Relaxed point defects in Ba4Sn3O10 (Cmce)

Each is one defect in a periodic cell, named by the atoms that it adds and removes. Nearby atoms may have rearranged, and its site needn't be the most stable one. Unless it was free, the lattice is the bulk crystal's, which may come from another functional.

Sn in place of one O atom (Ba24O59Sn19, charge +5, atomic moments summing to 0.7 μB), loosely relaxed in r2SCAN:
102
Lattice="-8.9747 -6.7122 0 8.9747 -6.7122 0 0 0 13.8413" pbc="T T T"
Sn 2.981 -6.798 0.015
O -4.357 -8.184 0.406
O -1.654 -8.165 0.476
O 1.703 -8.333 0.575
O 4.39 -8.241 0.613
O 1.26 -1.55 0.635
O -1.374 -1.312 0.783
Ba -0.15 -10.131 0.954
Ba -2.975 -3.602 1.542
Ba 3.053 -3.641 1.494
Ba -5.895 -6.489 1.662
Ba -0.004 -6.233 1.772
O -3.274 -10.47 1.962
O -2.916 -6.385 2.043
Ba 5.924 -6.237 2.037
Sn -3.032 -8.54 2.112
O 2.86 -6.419 2.101
Sn 3.039 -8.544 2.19
Sn -0.04 -1.965 2.242
O 3.15 -10.604 2.278
O -0.249 -3.871 2.415
O 0.456 -12.259 2.523
O 1.4 -8.987 3.446
O -1.477 -8.892 3.417
O -4.541 -8.148 3.416
O 1.475 -1.463 3.407
O -1.45 -1.383 3.549
Sn 1.726 -11.164 3.615
O 4.379 -8.252 3.624
O 3.071 -3.796 4.605
Sn -6.04 -8.575 4.689
Sn -0.082 -8.38 4.691
Sn 5.977 -8.419 4.841
O -0.019 -6.354 4.763
O -6.137 -5.866 4.769
Ba -3.107 -6.153 4.91
O 5.975 -6.238 4.948
O -2.933 -3.661 4.87
Ba 2.98 -6.219 5.049
Ba -0.167 -13.127 5.182
Ba -3.186 -10.198 5.476
Ba -0.131 -3.588 5.451
Ba 3.243 -9.994 6.139
O -4.707 -8.039 6.218
O 1.243 -8.273 6.291
O -1.421 -8.227 6.283
O 1.6 -1.428 6.258
O 4.623 -8.012 6.523
O -1.655 -1.422 6.51
Sn -0.049 -6.76 6.919
Sn -6.069 -6.658 6.855
Sn 5.982 -6.602 7.007
O 1.558 -11.932 7.431
O -1.65 -11.798 7.44
O -4.631 -5.288 7.443
O 1.356 -5.31 7.38
O -1.363 -5.246 7.384
O 4.59 -5.132 7.504
Ba -0.018 -9.896 8.569
Ba -2.894 -3.101 8.621
Ba 2.946 -3.136 8.599
O 2.978 -9.67 8.862
O -0.036 -7.169 8.926
O -6.052 -7.112 8.902
Ba -3.022 -7.073 8.888
Ba -0.036 -0.405 8.933
Ba 3.027 -7.089 8.96
O 6.024 -7.011 9.025
Sn 0.014 -4.932 9.017
Sn -5.993 -4.932 9.071
Sn 5.944 -4.807 9.125
O 0.048 -2.955 9.078
O -3.126 -9.56 9.207
O -1.503 -5.101 10.331
O 1.489 -11.782 10.393
O -1.475 -11.692 10.391
O 1.484 -5.188 10.376
O -4.521 -5.087 10.408
O 4.485 -5.13 10.478
O -2.948 -2.904 11.59
Sn 0.003 -11.651 11.715
Sn -2.979 -4.871 11.694
O 2.878 -2.972 11.696
Ba -5.929 -7.161 11.762
O 2.984 -7.182 11.831
O -2.99 -7.071 11.77
Ba -0.035 -7.148 11.795
Sn 2.946 -4.947 11.754
O -0.033 -0.476 11.764
Ba 5.941 -7.107 11.87
O 0.077 -9.7 11.972
Ba 0.017 -3.226 12.084
Ba -3.104 -9.874 12.262
Ba 2.996 -9.92 12.28
O 1.398 -12.118 13.331
O -1.609 -5.198 13.323
O -1.354 -12.06 13.353
O 1.573 -5.332 13.37
O 4.297 -5.276 13.386
O -4.333 -5.197 13.355
Sn -2.968 -6.702 13.796
Sn 0.006 -0.117 13.763

Sn in place of one O atom (Ba24O59Sn19, charge -1, atomic moments summing to 0.6 μB), relaxed in r2SCAN:
102
Lattice="-8.9747 -6.7122 0 8.9747 -6.7122 0 0 0 13.8413" pbc="T T T"
Sn 2.92 -6.623 0.04
O 1.567 -8.113 0.408
O -4.336 -8.197 0.469
O 4.388 -7.981 0.462
O -1.321 -1.604 0.453
O 1.406 -1.518 0.475
O -1.607 -8.059 0.594
Ba -0.295 -10.186 0.837
O 3.499 -10.468 1.353
Ba -2.894 -3.545 1.526
Ba 2.997 -3.514 1.595
O -0.064 -13.076 1.923
Ba -5.989 -6.246 1.916
Ba 6.055 -6.247 1.897
O -3.062 -6.258 2.019
Ba -0.005 -6.281 2.034
O -2.924 -10.437 2.073
Sn 3.126 -8.607 2.088
O 2.859 -6.241 2.078
Sn 0.037 -1.81 2.134
Sn -3.034 -8.469 2.17
O 0.072 -3.783 2.258
O 4.771 -8.189 3.229
O -4.628 -8.313 3.364
Sn 1.49 -10.238 3.457
O -1.363 -1.596 3.55
O 1.493 -1.459 3.462
O -1.789 -8.193 3.696
Sn 6.023 -8.468 4.749
O 2.913 -3.784 4.66
Sn -0.139 -8.605 4.832
Sn -6.022 -8.523 4.785
O 0.125 -6.24 4.843
O -3.061 -3.724 4.837
Ba 2.994 -6.282 4.885
O 6.052 -6.258 4.903
Ba 0.004 -12.958 5.004
O -5.918 -6.366 4.996
Ba -3.066 -6.246 5.023
Ba -0.006 -3.513 5.324
Ba -3.09 -10.258 5.399
O -0.507 -10.467 5.568
Ba 3.285 -10.186 6.082
O 4.599 -8.06 6.328
O -1.648 -1.488 6.45
O 1.584 -1.518 6.446
O -4.664 -8.321 6.466
O 1.423 -8.111 6.511
O -1.398 -7.982 6.461
Sn 5.985 -6.7 6.934
Sn 0.069 -6.622 6.881
Sn -5.986 -6.81 6.998
O 4.624 -5.196 7.449
O -1.299 -5.12 7.41
O 1.672 -11.983 7.495
O -4.543 -5.409 7.519
O 1.412 -5.137 7.457
O -1.627 -12.021 7.556
Ba -0.071 -9.912 8.159
Ba 3.004 -3.182 8.549
Ba -2.892 -3.141 8.61
O 3.23 -9.7 8.791
Ba -2.882 -7.146 8.877
O 0.021 -7.06 8.938
Ba 2.974 -7.139 8.9
Ba -0.006 -0.433 8.892
O -6.066 -7.154 9.042
O 5.89 -7.162 8.962
Sn -5.95 -4.932 9.11
Sn 0.021 -4.873 9.055
Sn 5.968 -4.918 9.083
O -2.965 -9.658 9.176
O -0.035 -2.909 9.251
O -1.52 -11.941 10.384
O 1.498 -11.562 10.38
O -4.459 -5.225 10.375
O -1.491 -5.143 10.362
O 1.499 -5.127 10.379
O 4.486 -5.143 10.403
O 3.031 -2.908 11.513
Sn -0.03 -11.644 11.649
O -3.012 -2.944 11.586
Sn -2.976 -4.917 11.68
Sn 2.971 -4.873 11.708
O 0.085 -0.443 11.719
O -2.897 -7.16 11.801
O 2.97 -7.061 11.825
Ba -5.976 -7.144 11.869
Ba 0.019 -7.139 11.862
Ba 5.874 -7.146 11.887
O -0.236 -9.7 11.969
Ba -3.092 -9.853 12.153
Ba -0.013 -3.181 12.214
Ba 3.062 -9.911 12.603
O -1.439 -12.119 13.24
O -4.356 -5.308 13.204
O 1.32 -11.982 13.265
O -1.633 -5.194 13.316
O 1.577 -5.138 13.304
O 4.288 -5.12 13.354
Sn -2.993 -6.698 13.829
Sn 0.003 -0.096 13.762

Sn in place of one Ba atom (Ba23O60Sn19, charge +2), loosely relaxed in r2SCAN:
102
Lattice="-8.9747 -6.7122 0 8.9747 -6.7122 0 0 0 13.8413" pbc="T T T"
Sn 0.023 -13.258 0.09
O -4.05 -8.38 0.443
O 1.699 -8.215 0.481
O 4.391 -8.22 0.521
O 1.324 -1.35 0.642
O -1.342 -1.294 0.636
O -1.204 -8.761 1.1
Ba 2.957 -3.567 1.472
Ba -3.036 -3.568 1.655
Sn -0.81 -10.608 1.798
Ba 0.074 -6.369 1.906
O 0.009 -12.434 2.025
O -2.867 -6.411 1.952
Ba 5.815 -6.409 2.029
O 3.006 -6.28 2.008
Ba -6.051 -6.187 1.998
Sn 2.948 -8.575 2.132
Sn -0.037 -1.921 2.147
Sn -2.987 -8.534 2.246
O 0.01 -3.854 2.19
O -2.787 -10.585 2.365
O 3.3 -10.494 2.367
O -4.766 -8.419 3.148
O -1.512 -1.434 3.409
O 1.499 -8.184 3.459
O 4.444 -8.209 3.514
O 1.326 -1.353 3.482
O -0.224 -10.42 3.844
O -1.922 -8.214 3.88
O 2.783 -3.752 4.643
O -2.911 -3.721 4.626
Sn -6.063 -8.5 4.695
Sn -0.076 -8.539 4.652
Sn 6.005 -8.471 4.787
O -5.951 -6.292 4.824
Ba -0.03 -12.919 4.921
O -0.053 -6.376 4.893
Ba 2.957 -6.278 4.946
O 5.984 -6.274 4.923
Ba -2.968 -6.182 5.136
Ba 3.132 -10.219 5.319
Ba 0.022 -3.571 5.444
Ba -3.067 -10.226 5.503
O 1.344 -8.37 6.28
O -4.653 -8.219 6.288
O 4.662 -8.207 6.448
O -1.593 -1.445 6.4
O 1.599 -1.434 6.369
O -1.281 -8.39 6.475
Sn 0.04 -6.842 6.902
Sn -5.979 -6.703 6.856
Sn 5.999 -6.696 6.945
O 1.663 -11.891 7.353
O -1.344 -5.324 7.406
O 1.382 -5.31 7.391
O -4.584 -5.236 7.398
O -1.605 -11.892 7.466
O 4.631 -5.227 7.466
Ba -2.967 -3.153 8.505
Ba 2.999 -3.177 8.464
Ba 0.071 -9.883 8.559
Ba 0.018 -0.441 8.79
O 0.067 -7.165 8.94
O -5.957 -7.124 8.882
Ba -2.971 -7.143 8.889
Ba 3.037 -7.141 8.923
O 6.045 -7.089 8.982
Sn -5.955 -4.91 9.024
Sn 0.021 -4.946 9.009
O -3.071 -9.63 9.148
Sn 5.998 -4.884 9.091
O -0.003 -2.968 9.061
O 3.055 -9.663 9.177
O 1.455 -11.98 10.269
O -4.459 -5.203 10.37
O -1.466 -5.202 10.357
O 1.503 -5.13 10.358
O 4.478 -5.125 10.391
O -1.582 -11.763 10.553
O 0.191 -9.611 11.435
O -2.867 -2.931 11.594
Sn 0.073 -11.556 11.684
Sn -2.954 -4.894 11.667
Sn 2.98 -4.89 11.704
O 2.923 -2.913 11.693
O -2.936 -7.179 11.84
Ba -5.997 -7.105 11.777
Ba 0.078 -7.126 11.808
O 3.024 -7.104 11.802
Ba 5.978 -7.126 11.888
O -0.163 -0.289 11.934
Ba -3.017 -9.907 12.167
Ba 0.004 -3.14 12.209
Ba 2.979 -9.839 12.306
O 1.469 -11.972 13.218
O -1.613 -5.298 13.324
O -4.364 -5.223 13.297
O 1.626 -5.236 13.314
O 4.368 -5.202 13.337
O -1.224 -11.566 13.637
Sn -3.06 -6.678 13.808
Sn 3.024 -6.722 13.835

Sn in place of one Ba atom (Ba23O60Sn19, charge +1, atomic moments summing to 0.8 μB), loosely relaxed in r2SCAN:
102
Lattice="-8.9747 -6.7122 0 8.9747 -6.7122 0 0 0 13.8413" pbc="T T T"
Sn -0.024 -13.318 0.043
Sn 3.03 -6.69 0.011
O -4.326 -8.301 0.533
O 1.692 -8.181 0.52
O 4.395 -8.189 0.513
O -1.633 -8.109 0.484
O 1.298 -1.381 0.619
O -1.363 -1.356 0.67
Ba 2.899 -3.543 1.508
Ba -3.044 -3.582 1.594
Ba 0.049 -6.371 1.903
Ba -6 -6.22 1.931
O -0.053 -12.547 2.044
O -3.115 -6.323 2.038
O 3.042 -6.269 2.035
Ba 5.918 -6.334 1.996
Sn 2.994 -8.559 2.128
Sn -2.925 -8.494 2.113
O -2.413 -10.48 2.195
Sn -0.369 -10.548 2.188
Sn -0.011 -1.922 2.159
O 3.218 -10.5 2.339
O 0.019 -3.859 2.254
O -4.414 -8.661 3.44
O 4.544 -8.234 3.433
O -1.457 -8.135 3.431
O 1.49 -1.411 3.394
O 1.61 -8.255 3.542
O -1.411 -1.439 3.494
O -0.106 -10.485 4.247
O -2.905 -3.762 4.649
Sn -5.996 -8.546 4.723
Sn 0.027 -8.49 4.732
O 2.765 -3.787 4.669
Sn 6.025 -8.507 4.771
O -5.867 -6.357 4.823
O 0.045 -6.325 4.931
O 6.001 -6.28 4.901
Ba 0.012 -13.044 5.027
Ba -2.957 -6.27 4.957
Ba 2.993 -6.289 4.955
Ba 3.113 -10.251 5.331
Ba 0.026 -3.595 5.429
Ba -3.038 -10.23 5.533
O -1.342 -8.282 6.342
O -4.635 -8.252 6.37
O 1.335 -8.329 6.388
O 4.643 -8.219 6.391
O -1.616 -1.479 6.421
O 1.623 -1.463 6.357
Sn 0.013 -6.786 6.939
Sn -5.957 -6.726 6.875
Sn 5.977 -6.713 6.926
O 1.646 -11.934 7.334
O -1.623 -11.931 7.429
O -1.356 -5.278 7.421
O -4.606 -5.224 7.401
O 4.616 -5.215 7.421
O 1.372 -5.29 7.468
Ba -2.99 -3.167 8.523
Ba 2.972 -3.168 8.514
Ba 0.019 -9.885 8.6
O -5.978 -7.123 8.901
Ba -3.007 -7.122 8.921
Ba 2.999 -7.135 8.936
Ba -0.01 -0.429 8.864
O -0.027 -7.173 8.953
O 5.958 -7.109 8.951
Sn -5.998 -4.901 9.017
O -2.994 -9.631 9.08
O 2.944 -9.65 9.131
Sn -0.012 -4.944 9.065
Sn 5.972 -4.885 9.061
O 0.005 -2.965 9.127
O 1.434 -11.935 10.284
O -1.528 -11.863 10.393
O -1.525 -5.168 10.37
O 1.444 -5.208 10.424
O -4.515 -5.137 10.363
O 4.446 -5.09 10.361
O 0.052 -9.644 11.479
O -2.962 -2.905 11.557
O 2.85 -2.911 11.595
Sn 0.005 -11.612 11.681
Sn -3.023 -4.872 11.693
Sn 2.967 -4.876 11.711
Ba -6.004 -7.113 11.811
O -3.042 -7.112 11.807
O 3.029 -7.089 11.827
Ba -0.015 -7.142 11.922
Ba 5.972 -7.107 11.866
O -0.054 -0.423 11.861
Ba -0.02 -3.145 12.17
Ba -2.928 -9.87 12.311
Ba 2.92 -9.856 12.327
O 1.407 -11.982 13.242
O -1.371 -11.889 13.294
O -4.401 -5.212 13.321
O -1.687 -5.184 13.329
O 4.354 -5.148 13.344
O 1.629 -5.215 13.353
Sn -3.042 -6.695 13.825

One interstitial F atom (Ba24FO60Sn18, charge -1), loosely relaxed in r2SCAN:
103
Lattice="-8.9747 -6.7122 0 8.9747 -6.7122 0 0 0 13.8413" pbc="T T T"
Sn -2.998 -6.62 0.012
Sn 0.001 -0.062 0.007
O 1.655 -8.335 0.451
O 4.377 -8.222 0.506
O -4.365 -8.116 0.498
O -1.572 -8.012 0.485
O -1.327 -1.581 0.528
O 1.383 -1.515 0.537
Ba 3.02 -3.589 1.449
O -2.736 -10.37 1.543
Ba -0.008 -10.268 1.499
Ba -3.025 -3.526 1.618
O -0.016 -13.055 2.032
O 2.867 -6.398 1.965
Ba -5.995 -6.307 1.981
Ba 0.034 -6.318 1.973
Ba 5.941 -6.199 2.001
Sn -2.99 -8.507 2.093
Sn 2.995 -8.55 2.133
O -3.053 -6.283 2.063
Sn 0.031 -1.864 2.16
O 3.089 -10.514 2.272
O 0.153 -3.827 2.28
O 1.464 -8.369 3.432
O -1.537 -8.279 3.444
O -4.488 -8.475 3.457
O 4.488 -8.208 3.457
F 4.488 -4.625 3.458
O -1.463 -1.661 3.486
O 1.537 -1.566 3.473
O -0.147 -10.54 4.632
O -3.094 -3.802 4.643
Sn -0.03 -8.577 4.757
Sn 5.979 -8.551 4.783
Sn -5.985 -8.507 4.824
Ba -0.034 -13.03 4.943
O 6.108 -6.399 4.949
O -5.921 -6.283 4.853
Ba -2.981 -6.307 4.935
O 0.014 -6.343 4.885
Ba 3.033 -6.2 4.913
Ba 3.024 -10.239 5.298
O 2.737 -3.657 5.373
Ba 0.008 -3.556 5.42
Ba -3.02 -10.3 5.468
O 1.327 -8.294 6.389
O -1.382 -8.229 6.38
O 4.596 -8.221 6.409
O -4.609 -8.116 6.419
O 1.573 -1.3 6.433
O -1.655 -1.624 6.465
Sn -0.001 -6.775 6.911
Sn -5.975 -6.619 6.905
Sn 6.005 -6.793 6.959
O 1.654 -11.831 7.432
O -1.353 -5.265 7.413
O 4.646 -5.28 7.424
O -4.613 -5.149 7.444
O -1.596 -12.03 7.453
O 1.372 -5.329 7.458
Ba 2.957 -3.207 8.169
Ba -0.034 -9.902 8.484
Ba -2.955 -3.189 8.526
O -2.922 -9.672 8.905
O -0.027 -7.174 8.95
O -5.983 -7.081 8.926
Ba -3.013 -7.148 8.883
Ba 3.004 -7.149 8.899
Ba 0.05 -0.449 8.873
O 5.956 -7.155 8.986
O 0.05 -2.979 9.048
Sn 0.012 -4.951 9.051
Sn -5.984 -4.865 9.079
Sn 5.988 -4.912 9.059
O 2.97 -9.621 9.291
O -1.482 -11.901 10.36
O 1.495 -11.88 10.399
O -4.485 -5.184 10.378
O -1.49 -5.167 10.363
O 1.488 -5.189 10.394
O 4.49 -5.094 10.381
O -2.968 -2.909 11.469
Sn -0.011 -11.663 11.707
O -0.048 -9.691 11.707
Sn -2.989 -4.865 11.68
Sn 2.989 -4.912 11.698
O 3.02 -7.156 11.77
O -2.989 -7.081 11.832
O 0.028 -0.462 11.81
Ba -0.048 -7.16 11.886
Ba -5.961 -7.149 11.875
Ba 5.972 -7.149 11.857
O 2.924 -2.96 11.852
Ba 2.955 -9.903 12.233
Ba 0.036 -3.19 12.276
Ba -2.957 -9.919 12.59
O -1.373 -12.041 13.298
O 1.352 -11.976 13.347
O 1.595 -5.317 13.302
O 4.33 -5.28 13.333
O -4.361 -5.15 13.313
O -1.654 -5.118 13.328
Sn 2.97 -6.792 13.796
